Relaxed structures from a DFT study of these cases:
- a Ga dangling bond (backed by three N) with added H near the interface of SiO2 on the polar faces of Al0.25Ga0.75N
- a Ga dangling bond (backed by three N) near the interface of SiO2 on the polar faces of Al0.25Ga0.75N

They can include metastable forms and reference structures, such as a clean host or a free molecule. Learned potentials proposed many of the starting structures, and made any amorphous part.

A periodic cell (Al20Ga59H6N75O73Si33, charge +1, net moment 1 μB), relaxed in r2SCAN:
266
Lattice="11.4786 0 0 -0.4415 11.4701 0 0.8757 -0.6175 24.9292" pbc="T T T"
N 2.291 8.828 0.445
N 8.489 7.166 0.486
N 4.619 11.052 0.585
N 9.399 4.145 0.685
N 6.236 4.883 0.748
N 3.289 5.706 0.723
N 0.155 6.435 0.709
N 5.416 7.922 0.685
N 10.749 9.555 0.845
N 7.781 10.313 0.839
N 1.874 0.404 0.865
N 10.369 1.121 0.931
N 7.221 1.892 0.868
N 1.028 3.383 0.851
N 4.129 2.686 0.954
Ga 10.288 7.703 1.232
Ga 4.088 9.29 1.214
Ga 6.788 0.073 1.348
Ga 3.739 0.837 1.307
Ga 11.149 4.688 1.342
Ga 8.027 5.396 1.252
Ga 1.916 7.022 1.269
Ga 7.214 8.505 1.305
Al 1.047 10.056 1.283
Ga 9.009 2.381 1.407
Ga 2.781 3.963 1.428
Al 5.015 6.163 1.376
Al 9.48 10.844 1.438
Al 0.589 1.645 1.459
Ga 5.906 3.158 1.5
N 8.033 5.442 3.245
N 10.272 7.714 3.215
N 4.103 9.219 3.221
N 1.098 9.976 3.203
N 6.773 0.079 3.302
N 3.723 0.846 3.285
N 0.624 1.636 3.324
N 11.168 4.683 3.29
N 5.004 6.211 3.279
N 1.97 7.007 3.26
N 7.158 8.477 3.257
N 9.442 10.787 3.313
N 8.973 2.397 3.353
N 5.908 3.197 3.414
N 2.805 3.99 3.364
Ga 1.947 0.32 3.875
Ga 10.322 1.115 3.93
Ga 4.119 2.645 3.941
Ga 1.029 3.427 3.946
Ga 9.389 4.202 3.923
Al 6.317 4.969 3.917
Al 3.26 5.742 3.906
Ga 0.162 6.476 3.873
Ga 8.513 7.216 3.89
Al 5.422 7.982 3.861
Al 2.38 8.754 3.881
Ga 10.78 9.494 3.863
Ga 7.66 10.266 3.915
Ga 4.571 11.013 3.913
Ga 7.208 1.865 3.965
N 1.937 0.333 5.826
N 6.324 4.967 5.817
N 3.232 5.752 5.813
N 5.416 8.023 5.778
N 2.404 8.734 5.815
N 10.774 9.506 5.818
N 10.319 1.104 5.87
N 7.192 1.832 5.905
N 4.114 2.642 5.886
N 0.994 3.437 5.881
N 9.441 4.208 5.877
N 0.185 6.447 5.857
N 8.524 7.241 5.851
N 7.625 10.304 5.879
N 4.599 11.003 5.886
Ga 2.782 3.953 6.447
Al 11.183 4.691 6.448
Al 1.928 6.979 6.419
Al 4.143 9.251 6.447
Al 6.766 0.082 6.481
Ga 3.699 0.833 6.473
Ga 0.616 1.615 6.469
Ga 8.981 2.39 6.452
Ga 5.897 3.179 6.481
Ga 8.078 5.458 6.508
Ga 5.011 6.244 6.494
Ga 10.303 7.737 6.457
Ga 7.176 8.502 6.491
Ga 1.055 10.025 6.453
Ga 9.432 10.774 6.451
N 11.187 4.663 8.341
N 1.933 6.958 8.331
N 6.765 0.102 8.384
N 3.671 0.878 8.436
N 0.651 1.57 8.42
N 8.98 2.376 8.379
N 5.866 3.218 8.442
N 2.815 3.913 8.388
N 10.278 7.764 8.42
N 4.184 9.227 8.368
N 1.065 10.087 8.431
N 9.444 10.76 8.4
N 8.034 5.439 8.47
N 5.063 6.245 8.497
N 7.138 8.477 8.467
Al 4.118 2.667 8.934
Ga 0.125 6.457 8.929
Ga 2.388 8.76 8.913
Al 1.957 0.362 9.048
Ga 10.314 1.099 8.976
Ga 7.209 1.904 9.019
Ga 1.04 3.382 9.023
Ga 9.415 4.16 9
Ga 3.282 5.677 9.022
Ga 7.66 10.277 9.001
Ga 4.563 11.039 9.02
Al 6.314 4.943 9.119
Ga 8.511 7.234 9.095
Al 5.427 8.004 9.149
Ga 10.783 9.528 9.077
N 4.085 2.719 10.776
N 10.305 1.117 10.893
N 9.433 4.106 10.919
N 0.172 6.477 10.874
N 2.373 8.689 10.854
N 7.698 10.285 10.928
N 1.987 0.381 11.006
N 7.261 1.911 10.981
N 1.001 3.303 10.976
N 3.215 5.716 11.016
N 4.536 11.021 11.017
N 6.304 4.921 11.087
N 8.522 7.227 11.058
N 10.833 9.562 11.128
Al 1.898 6.955 11.164
N 5.355 8.079 11.159
Ga 6.793 0.109 11.517
Ga 3.8 0.992 11.499
Ga 11.208 4.66 11.467
Ga 9.433 10.831 11.531
Al 0.559 1.539 11.568
Al 9.024 2.373 11.55
Ga 5.816 3.071 11.57
Ga 2.758 3.888 11.648
Ga 8.137 5.387 11.62
Ga 1.197 10.045 11.594
Ga 10.331 7.719 11.729
Ga 7.223 8.545 11.703
Al 3.954 9.335 11.654
Ga 4.978 6.213 11.797
O 5.069 1.972 13.033
O 2.669 9.76 13.109
O 11.727 0.999 13.205
H 2.79 3.791 13.17
O 11.325 5.095 13.245
O 6.939 -0.082 13.29
O 9.347 2.224 13.258
O 8.605 5.184 13.378
O 7.624 8.929 13.472
O 5.006 6.051 13.631
O 9.087 11.102 13.777
Si 10.306 1.139 13.967
Si 10.005 5.108 14.113
Si 7.52 10.431 14.054
H 10.053 7.43 14.49
Si 5.186 2.262 14.641
O 3.263 7.699 14.607
Si 3.003 9.284 14.675
O 6.36 3.411 14.782
O 4.4 10.037 14.905
Si 4.141 6.369 14.952
O 3.713 2.71 15.143
O 9.986 6.631 15.059
O 3.001 5.239 15.233
O 10.162 4.152 15.372
O 10.606 1.549 15.502
O 5.605 1.015 15.566
O 6.92 10.476 15.571
O 1.146 3.291 15.714
Si 2.7 3.764 15.829
O 7.729 5.595 15.846
O 1.88 9.546 15.812
Si 5.369 10.913 15.86
Si 11.074 3.006 16.071
Si 7.092 4.063 16.073
O 5.038 6.599 16.33
Si 8.821 6.696 16.326
O 8.624 8.298 16.491
O 10.914 9.631 16.619
O 8.141 3.035 16.741
O 5.922 4.293 17.163
Si 0.97 9.395 17.163
O 4.87 10.559 17.346
O 3.014 3.802 17.39
Si 9.474 9.426 17.356
O 10.619 3.078 17.63
O 8.623 10.777 17.623
Si 5.57 5.793 17.669
O 9.461 6.176 17.7
O 1.062 7.931 17.899
Si 9.053 2.977 18.099
O 1.42 10.543 18.229
O 6.936 6.325 18.438
O 4.391 5.659 18.748
Si 3.136 4.619 18.759
O 9.862 8.916 18.84
Si 5.356 -0.456 18.901
O 8.853 1.603 18.892
Si 8.426 5.799 18.923
Si 8.46 0.047 18.968
O 1.823 5.543 18.952
O 6.888 -0.074 19.15
O 4.478 0.899 19.098
O 8.558 4.191 19.068
Si 1.379 7.066 19.27
Si 1.678 -0.364 19.761
O 3.393 3.44 19.816
O 4.437 9.732 19.787
O 2.097 1.183 19.959
O 2.602 7.816 20.001
Si 3.583 1.857 20.079
Si 9.949 9.847 20.189
O 11.175 10.886 20.159
O 8.907 6.533 20.26
O 11.569 6.883 20.254
O 8.644 10.778 20.267
Si 3.262 9.108 20.721
O 2.129 10.262 20.806
Si 10.194 7.13 21.062
O 10.062 8.724 21.319
O 4.346 1.885 21.495
O 5.785 -0.268 22.077
O 3.638 8.652 22.236
Si 5.25 1.148 22.592
O 10.092 6.446 22.55
O 5.347 4.168 23.235
O 1.55 7.303 23.235
O 6.147 8.626 23.153
O 11.475 4.276 23.281
O 2.752 4.69 23.341
O 6.451 1.922 23.366
O 10.2 1.908 23.377
O 8.779 4.097 23.38
O 7.395 6.245 23.392
O 1.548 0.871 23.492
O 4.676 6.596 23.536
Ga 6.017 10.364 23.522
O 8.204 -0.573 23.56
O 8.74 8.32 23.559
Si 2.694 8.371 23.551
O 10.339 10.342 23.609
O 4.129 0.646 23.731
Ga 7.018 3.704 23.729
Ga 1.192 5.562 23.685
Si 8.951 6.732 23.676
O 2.003 9.856 23.666
Si 10.208 3.452 23.796
Si 4.202 5.062 23.849
Si 6.145 7.226 23.836
Ga 11.282 0.585 23.88
Si 2.716 -0.063 24.033
Si 8.867 9.848 23.995
H 8.06 1.248 24.771
H 1.933 2.755 24.754
H 11.57 9.031 24.753
H 5.095 2.112 24.869

A periodic cell (Al20Ga59H6N75O73Si33, charge +2), relaxed in r2SCAN:
266
Lattice="11.4786 0 0 -0.4415 11.4701 0 0.8757 -0.6175 24.9292" pbc="T T T"
N 8.498 7.149 0.498
N 2.303 8.817 0.458
N 4.628 11.043 0.593
N 9.41 4.134 0.702
N 3.298 5.698 0.735
N 0.166 6.425 0.722
N 5.425 7.912 0.695
N 6.245 4.873 0.762
N 1.885 0.393 0.876
N 10.379 1.11 0.945
N 7.231 1.881 0.88
N 1.038 3.373 0.864
N 10.758 9.539 0.86
N 7.789 10.304 0.861
N 4.138 2.675 0.964
Ga 10.295 7.689 1.235
Ga 4.098 9.28 1.214
Ga 3.749 0.825 1.306
Ga 11.16 4.679 1.346
Ga 8.036 5.383 1.255
Ga 1.926 7.014 1.271
Ga 7.225 8.493 1.304
Al 1.057 10.044 1.282
Ga 6.796 0.061 1.351
Ga 9.02 2.368 1.411
Ga 2.791 3.953 1.428
Al 5.024 6.154 1.38
Al 9.491 10.833 1.444
Al 0.599 1.633 1.462
Ga 5.916 3.147 1.502
N 10.284 7.7 3.232
N 4.115 9.206 3.233
N 1.108 9.962 3.213
N 6.785 0.064 3.313
N 3.734 0.83 3.294
N 0.635 1.62 3.335
N 11.179 4.67 3.305
N 8.045 5.428 3.258
N 5.015 6.199 3.29
N 1.979 6.994 3.276
N 7.171 8.462 3.268
N 9.456 10.772 3.327
N 8.984 2.381 3.366
N 5.919 3.181 3.423
N 2.816 3.975 3.372
Ga 1.959 0.305 3.874
Ga 10.334 1.1 3.932
Ga 4.129 2.629 3.936
Ga 1.042 3.411 3.942
Ga 9.398 4.187 3.921
Al 6.327 4.953 3.914
Al 3.271 5.727 3.903
Ga 0.174 6.462 3.874
Ga 8.523 7.201 3.891
Al 5.434 7.97 3.86
Al 2.393 8.743 3.881
Ga 10.793 9.48 3.864
Ga 7.672 10.25 3.914
Ga 4.583 10.999 3.912
Ga 7.218 1.848 3.964
N 1.948 0.313 5.837
N 6.335 4.948 5.822
N 3.245 5.734 5.819
N 5.431 8.008 5.788
N 2.417 8.723 5.827
N 10.788 9.488 5.835
N 10.332 1.085 5.885
N 7.203 1.811 5.913
N 4.123 2.623 5.889
N 1.007 3.416 5.887
N 9.449 4.188 5.886
N 0.198 6.429 5.885
N 8.536 7.222 5.869
N 7.641 10.284 5.894
N 4.614 10.986 5.895
Ga 8.989 2.369 6.447
Ga 2.794 3.932 6.437
Al 11.192 4.661 6.436
Al 1.951 6.968 6.411
Al 4.158 9.237 6.446
Al 6.779 0.061 6.48
Ga 3.713 0.814 6.468
Ga 0.631 1.595 6.468
Ga 5.906 3.156 6.467
Ga 8.086 5.435 6.5
Ga 5.025 6.228 6.479
Ga 10.312 7.723 6.452
Ga 7.188 8.486 6.49
Ga 1.069 10.01 6.455
Ga 9.446 10.756 6.452
N 11.193 4.625 8.343
N 1.965 6.951 8.336
N 6.784 0.074 8.393
N 3.686 0.854 8.437
N 0.667 1.551 8.435
N 8.988 2.354 8.385
N 5.872 3.191 8.435
N 2.822 3.891 8.392
N 4.201 9.21 8.376
N 9.467 10.737 8.421
N 8.038 5.414 8.482
N 5.079 6.229 8.489
N 10.29 7.742 8.456
N 7.158 8.454 8.489
N 1.072 10.071 8.458
Ga 0.163 6.425 8.84
Al 4.127 2.64 8.927
Ga 2.409 8.76 8.917
Ga 10.328 1.082 8.972
Ga 7.212 1.881 9.009
Ga 1.058 3.357 9.012
Ga 9.414 4.134 8.989
Ga 3.31 5.65 9.001
Ga 7.681 10.258 9.01
Ga 4.577 11.023 9.02
Al 1.979 0.349 9.058
Al 6.305 4.912 9.098
Ga 8.513 7.202 9.075
Al 5.441 7.984 9.145
Ga 10.798 9.51 9.073
N 4.084 2.694 10.771
N 0.262 6.376 10.78
N 10.319 1.125 10.887
N 9.424 4.093 10.933
N 2.397 8.687 10.875
N 7.728 10.254 10.94
N 2.021 0.391 11.02
N 7.258 1.888 10.976
N 1.03 3.263 11.014
N 3.24 5.693 10.998
N 4.549 11.002 11.02
N 6.242 4.872 11.062
Al 1.954 6.945 11.104
N 8.487 7.131 11.102
N 5.384 8.055 11.162
N 10.91 9.725 11.224
Ga 6.8 0.083 11.515
Ga 3.831 0.983 11.536
Al 9.014 2.342 11.544
Ga 11.222 4.534 11.458
Al 0.572 1.499 11.584
Ga 5.802 3.025 11.576
Ga 9.393 10.905 11.62
Ga 2.803 3.876 11.654
Ga 8.002 5.243 11.663
Ga 10.222 6.927 11.689
Ga 7.224 8.538 11.739
Al 3.998 9.316 11.666
Ga 1.319 10.092 11.68
Ga 4.97 6.199 11.812
H 10.65 8.899 11.768
O 5.044 1.948 13.041
O 10.839 5.683 12.993
O 2.675 9.796 13.129
O 11.713 0.982 13.215
O 9.305 2.158 13.239
H 2.792 3.821 13.177
O 6.935 -0.13 13.281
O 8.353 5.104 13.425
O 7.637 8.899 13.487
O 4.994 6.071 13.633
O 9.089 11.074 13.749
Si 10.291 1.129 13.983
Si 7.511 10.399 14.073
Si 9.738 5.335 14.192
O 3.233 7.707 14.578
Si 5.167 2.264 14.66
Si 2.991 9.293 14.714
O 6.3 3.443 14.779
O 4.398 10.027 14.932
O 10.299 4.115 15.03
Si 4.118 6.381 14.957
O 9.801 6.704 15.058
O 3.695 2.699 15.16
O 2.988 5.233 15.2
O 10.583 1.559 15.504
O 5.612 1.011 15.558
O 6.918 10.478 15.577
O 1.157 3.272 15.657
Si 2.69 3.77 15.838
O 1.865 9.562 15.832
O 7.643 5.656 15.888
Si 5.368 10.915 15.884
Si 11.069 3.052 15.976
Si 7.029 4.126 16.068
O 4.987 6.622 16.337
Si 8.776 6.794 16.309
O 8.53 8.384 16.564
O 10.891 9.661 16.634
O 8.133 3.113 16.668
O 5.862 4.311 17.171
Si 0.936 9.41 17.187
O 2.95 3.845 17.401
Si 9.446 9.473 17.376
O 4.885 10.577 17.371
O 10.583 3.246 17.507
O 8.626 10.85 17.621
Si 5.527 5.818 17.686
O 9.397 6.258 17.699
O 1.046 7.941 17.903
Si 9.038 3.068 18.034
O 1.394 10.551 18.259
O 6.871 6.357 18.469
O 8.887 1.685 18.821
Si 3.094 4.644 18.783
O 4.337 5.693 18.752
Si 5.378 -0.425 18.927
Si 8.381 5.857 18.914
O 9.852 8.987 18.865
Si 8.476 0.135 18.955
O 8.521 4.244 19.028
O 1.783 5.563 19.011
O 6.901 0.014 19.149
O 4.47 0.911 19.114
Si 1.357 7.102 19.291
Si 1.684 -0.348 19.793
O 3.388 3.455 19.819
O 4.477 9.749 19.804
O 2.088 1.207 19.971
O 2.591 7.86 20
Si 3.576 1.873 20.092
Si 9.931 9.902 20.218
O 11.201 10.886 20.247
O 8.872 6.56 20.268
O 11.541 6.963 20.272
O 8.665 10.891 20.266
Si 3.284 9.131 20.724
O 2.18 10.31 20.825
Si 10.151 7.173 21.063
O 9.97 8.761 21.342
O 4.342 1.897 21.51
O 5.799 -0.259 22.079
O 3.649 8.654 22.24
O 10.085 6.461 22.546
Si 5.253 1.153 22.598
O 5.356 4.17 23.245
O 1.564 7.293 23.247
O 6.147 8.622 23.164
O 11.479 4.273 23.296
O 6.452 1.922 23.383
O 10.202 1.898 23.399
O 8.79 4.102 23.404
O 2.757 4.674 23.36
O 7.393 6.231 23.402
O 1.554 0.863 23.511
Si 2.709 8.361 23.55
Ga 6.027 10.363 23.517
O 8.214 -0.582 23.58
O 4.674 6.595 23.551
O 8.726 8.303 23.602
O 10.349 10.323 23.641
O 4.139 0.633 23.741
Ga 7.026 3.702 23.732
Ga 1.2 5.556 23.687
Si 8.952 6.714 23.682
O 2.009 9.842 23.686
Si 10.217 3.445 23.808
Si 6.149 7.22 23.841
Ga 11.287 0.571 23.884
Si 4.208 5.057 23.856
Si 2.725 -0.074 24.039
Si 8.872 9.834 24.014
H 8.071 1.237 24.783
H 1.941 2.744 24.766
H 11.577 9.017 24.768
H 5.11 2.101 24.879

A periodic cell (Al20Ga59H6N75O73Si33), relaxed in r2SCAN:
266
Lattice="11.4786 0 0 -0.4415 11.4701 0 0.8757 -0.6175 24.9292" pbc="T T T"
N 2.289 8.833 0.444
N 8.49 7.168 0.48
N 4.618 11.057 0.582
N 9.399 4.149 0.681
N 6.236 4.886 0.743
N 3.288 5.709 0.72
N 0.155 6.438 0.707
N 5.415 7.926 0.682
N 1.028 3.386 0.848
N 10.749 9.559 0.842
N 7.781 10.318 0.836
N 1.873 0.408 0.862
N 10.368 1.124 0.927
N 7.222 1.896 0.864
N 4.128 2.689 0.95
Ga 10.288 7.706 1.234
Ga 4.088 9.294 1.216
Ga 6.788 0.077 1.35
Ga 3.739 0.841 1.312
Ga 11.149 4.692 1.344
Ga 8.027 5.399 1.254
Ga 1.915 7.025 1.273
Ga 7.216 8.508 1.305
Al 1.045 10.059 1.288
Ga 9.009 2.385 1.409
Ga 2.78 3.966 1.43
Al 5.014 6.166 1.376
Al 9.48 10.847 1.44
Al 0.588 1.649 1.461
Ga 5.906 3.161 1.499
N 8.034 5.444 3.24
N 10.273 7.716 3.211
N 4.104 9.222 3.217
N 1.097 9.979 3.203
N 6.774 0.082 3.298
N 3.723 0.849 3.283
N 0.624 1.64 3.323
N 11.168 4.686 3.286
N 5.005 6.213 3.274
N 1.97 7.01 3.257
N 7.16 8.479 3.252
N 9.444 10.789 3.311
N 8.974 2.399 3.35
N 5.908 3.199 3.409
N 2.804 3.992 3.361
Ga 1.946 0.324 3.882
Ga 10.323 1.117 3.937
Ga 4.12 2.649 3.946
Ga 9.391 4.205 3.93
Al 6.319 4.971 3.919
Al 3.261 5.744 3.91
Ga 0.161 6.478 3.882
Ga 8.515 7.218 3.897
Al 5.425 7.984 3.862
Al 2.381 8.757 3.884
Ga 10.778 9.493 3.873
Ga 7.66 10.268 3.919
Ga 4.572 11.017 3.917
Ga 7.209 1.868 3.969
Ga 1.027 3.431 3.953
N 1.936 0.336 5.826
N 6.326 4.967 5.811
N 3.233 5.753 5.81
N 8.528 7.242 5.848
N 5.419 8.025 5.77
N 2.406 8.738 5.809
N 10.772 9.502 5.822
N 10.32 1.105 5.871
N 7.193 1.834 5.903
N 4.113 2.644 5.884
N 0.993 3.44 5.883
N 9.445 4.209 5.874
N 0.187 6.448 5.854
N 7.626 10.307 5.874
N 4.601 11.007 5.882
Al 1.928 6.981 6.427
Al 4.149 9.251 6.448
Al 6.769 0.083 6.486
Ga 3.699 0.835 6.479
Ga 0.616 1.619 6.481
Ga 8.982 2.393 6.461
Ga 5.898 3.182 6.488
Ga 2.781 3.956 6.457
Al 11.185 4.697 6.466
Ga 8.08 5.46 6.52
Ga 5.016 6.247 6.498
Ga 10.303 7.73 6.486
Ga 7.181 8.501 6.503
Ga 1.055 10.027 6.456
Ga 9.431 10.774 6.458
N 11.186 4.665 8.349
N 1.941 6.965 8.323
N 6.768 0.103 8.383
N 3.669 0.876 8.435
N 0.651 1.572 8.428
N 8.979 2.373 8.381
N 5.861 3.214 8.441
N 2.81 3.913 8.393
N 10.281 7.753 8.439
N 4.192 9.231 8.359
N 1.062 10.09 8.425
N 9.444 10.76 8.402
N 8.035 5.429 8.459
N 5.072 6.246 8.485
N 7.142 8.481 8.455
Al 4.113 2.667 8.941
Ga 2.394 8.765 8.903
Ga 10.31 1.097 8.985
Ga 7.208 1.904 9.028
Ga 1.032 3.389 9.045
Ga 9.41 4.163 9.008
Ga 3.291 5.682 9.019
Ga 0.134 6.461 9.002
Ga 7.658 10.267 9.011
Ga 4.567 11.039 9.022
Al 1.956 0.359 9.054
Al 6.32 4.943 9.129
Ga 10.779 9.516 9.063
Ga 8.505 7.225 9.175
Al 5.44 8.004 9.156
N 4.068 2.709 10.779
N 2.389 8.707 10.834
N 10.298 1.11 10.897
N 9.425 4.097 10.925
N 0.286 6.398 10.897
N 7.683 10.278 10.936
N 1.984 0.367 11.008
N 7.254 1.906 10.985
N 0.988 3.285 11.007
N 3.266 5.712 11.002
N 4.537 11.028 11.014
N 6.286 4.887 11.076
Al 1.954 6.958 11.142
N 8.397 7.186 11.051
N 5.332 8.084 11.149
N 10.849 9.642 11.115
Ga 11.185 4.678 11.428
H 10.577 8.684 11.369
Ga 6.79 0.105 11.525
Ga 3.793 0.988 11.505
Al 0.553 1.52 11.572
Al 9.015 2.374 11.564
Ga 5.805 3.069 11.569
Ga 2.755 3.904 11.635
Ga 8.123 5.417 11.616
Al 3.97 9.334 11.634
Ga 1.232 10.033 11.621
Ga 9.392 10.842 11.553
Ga 7.239 8.5 11.705
Ga 5.008 6.211 11.781
O 5.037 1.963 13.038
O 2.687 9.778 13.106
O 11.732 0.944 13.202
H 2.763 3.838 13.163
O 11.127 5.268 13.244
O 6.948 -0.033 13.305
O 9.348 2.154 13.261
Ga 11.635 7.161 13.319
O 8.443 4.994 13.375
O 7.511 8.928 13.486
O 4.983 6.047 13.626
O 9.085 11.044 13.759
Si 10.31 1.077 13.966
Si 7.487 10.424 14.054
Si 9.792 5.121 14.183
Si 5.153 2.258 14.642
O 3.254 7.704 14.626
Si 3.002 9.291 14.672
O 6.313 3.409 14.798
Si 4.13 6.366 14.947
O 4.401 10.032 14.912
O 9.882 6.574 14.997
O 3.677 2.71 15.14
O 2.965 5.248 15.225
O 10.117 4.008 15.266
O 10.627 1.462 15.508
O 5.559 1.016 15.581
O 6.913 10.506 15.582
O 1.117 3.287 15.685
Si 2.667 3.767 15.817
O 1.88 9.564 15.811
O 7.69 5.589 15.879
Si 5.359 10.92 15.865
Si 11.05 2.949 16.035
Si 7.057 4.065 16.08
O 5.017 6.586 16.331
Si 8.845 6.714 16.25
O 8.605 8.313 16.496
O 10.912 9.652 16.628
O 8.103 3.02 16.739
O 5.891 4.279 17.184
Si 0.964 9.406 17.157
Si 9.462 9.425 17.343
O 2.965 3.809 17.382
O 4.863 10.555 17.352
O 10.598 3.066 17.592
O 8.622 10.786 17.625
Si 5.556 5.789 17.67
O 9.439 6.205 17.669
O 1.064 7.939 17.892
Si 9.035 2.983 18.079
O 1.422 10.546 18.233
O 6.905 6.323 18.457
Si 3.114 4.623 18.75
O 4.363 5.666 18.741
O 9.858 8.928 18.836
Si 5.355 -0.456 18.902
O 8.843 1.617 18.893
Si 8.418 5.818 18.885
Si 8.458 0.058 18.962
O 8.561 4.208 19.042
O 1.803 5.547 18.962
O 4.472 0.897 19.101
O 6.885 -0.067 19.152
Si 1.369 7.076 19.265
Si 1.676 -0.363 19.763
O 3.384 3.44 19.803
O 4.439 9.734 19.794
O 2.092 1.186 19.963
O 2.594 7.822 20.001
Si 3.578 1.86 20.074
O 8.899 6.538 20.238
Si 9.941 9.855 20.181
O 11.175 10.886 20.169
O 11.56 6.904 20.251
O 8.643 10.796 20.265
Si 3.258 9.11 20.721
O 2.131 10.269 20.81
Si 10.175 7.138 21.045
O 10.039 8.731 21.315
O 4.344 1.893 21.49
O 5.782 -0.264 22.078
O 3.635 8.652 22.236
O 10.079 6.451 22.535
Si 5.247 1.154 22.588
O 5.344 4.173 23.233
O 1.547 7.309 23.236
O 6.144 8.631 23.151
O 11.471 4.285 23.276
O 2.751 4.696 23.337
O 6.449 1.928 23.359
O 10.205 1.913 23.371
O 8.777 4.097 23.375
O 7.392 6.249 23.389
O 1.547 0.874 23.489
O 4.676 6.6 23.535
Ga 6.016 10.369 23.524
O 8.203 -0.57 23.555
O 8.736 8.324 23.559
Si 2.692 8.375 23.552
O 10.337 10.346 23.603
O 4.126 0.654 23.726
Ga 7.016 3.709 23.729
Ga 1.19 5.567 23.686
Si 8.95 6.737 23.671
O 2.003 9.861 23.661
Si 10.207 3.457 23.794
Si 4.2 5.066 23.849
Si 6.144 7.231 23.836
Ga 11.281 0.588 23.88
Si 2.715 -0.058 24.032
Si 8.866 9.852 23.993
H 8.062 1.251 24.767
H 1.933 2.757 24.752
H 11.571 9.035 24.75
H 5.092 2.115 24.866
